Relaxed point defects in Ir8Zn4GaSi3 (P1)

Each is one defect in a periodic cell, named by the atoms that it adds and removes. Nearby atoms may have rearranged, and its site needn't be the most stable one. Unless it was free, the lattice is the bulk crystal's, which may come from another functional.

One interstitial H atom (Ga4HIr32Si12Zn16), relaxed in r2SCAN with the lattice free:
65
Lattice="4.8699 6.9212 -0.0657 2.3722 13.7439 8.3596 4.8927 -13.7874 0.068" pbc="T T T"
Ir 7.398 -10.101 0.037
Ir 4.767 -8.514 0.036
Ir 2.455 -6.886 0.042
Ir 4.941 -3.207 0.01
Si 7.291 -2.513 0.014
Ir 2.333 -1.598 0.012
Zn 4.814 -0.667 0.046
Ir 0.008 0.005 0
Zn 2.455 1.077 0.003
Si 4.846 4.407 -0.049
Zn 4.992 -11.133 0.14
Zn 7.252 -7.562 0.095
Zn 4.93 -5.831 0.052
Zn 2.566 -4.218 0.087
H 4.23 0.933 1.069
Si 6.011 6.152 2.044
Zn 8.433 -5.899 2.145
Zn 6.097 -4.301 2.077
Ir 8.495 -3.218 2.13
Ir 6.172 -1.631 2.14
Si 8.49 -0.739 2.062
Zn 6.001 1.003 2.129
Zn 3.642 2.611 2.057
Ir 6.051 3.675 2.054
Ga 1.242 4.317 2.105
Ir 3.736 5.26 2.111
Ir 5.963 -6.897 2.228
Ga 3.672 -2.586 2.156
Ir 8.511 1.694 2.193
Ir 6.06 8.597 2.165
Ir 3.44 -0.066 2.298
Zn 4.806 9.581 4.138
Si 7.232 -2.554 4.222
Ir 9.624 -1.549 4.211
Zn 4.818 -0.839 4.227
Si 9.749 0.992 4.217
Zn 7.222 2.658 4.162
Ir 2.434 3.484 4.237
Si 4.788 4.292 4.199
Zn 2.393 6.083 4.168
Ir 4.867 6.91 4.215
Si 7.266 7.88 4.217
Ir 7.267 -5.088 4.341
Ir 4.882 -3.425 4.255
Ir 7.316 -0.014 4.256
Ir 4.788 1.776 4.326
Ir 7.081 5.243 4.29
Ir 8.401 6.929 6.239
Si 3.563 7.827 6.245
Ir 5.922 8.561 6.239
Ir 3.579 10.584 6.198
Ir 5.979 13.853 6.189
Ir 6.118 -1.547 6.332
Si 5.987 0.944 6.32
Ir 8.371 1.673 6.255
Zn 10.847 2.68 6.327
Ir 5.99 3.548 6.338
Ga 8.504 4.331 6.295
Ir 3.71 5.32 6.285
Zn 8.384 9.541 6.321
Ga 6.069 11.256 6.258
Si 8.522 -0.765 6.371
Si 6.053 6.098 6.357
Ir 7.42 15.7 8.142
Ir 9.794 8.735 8.28
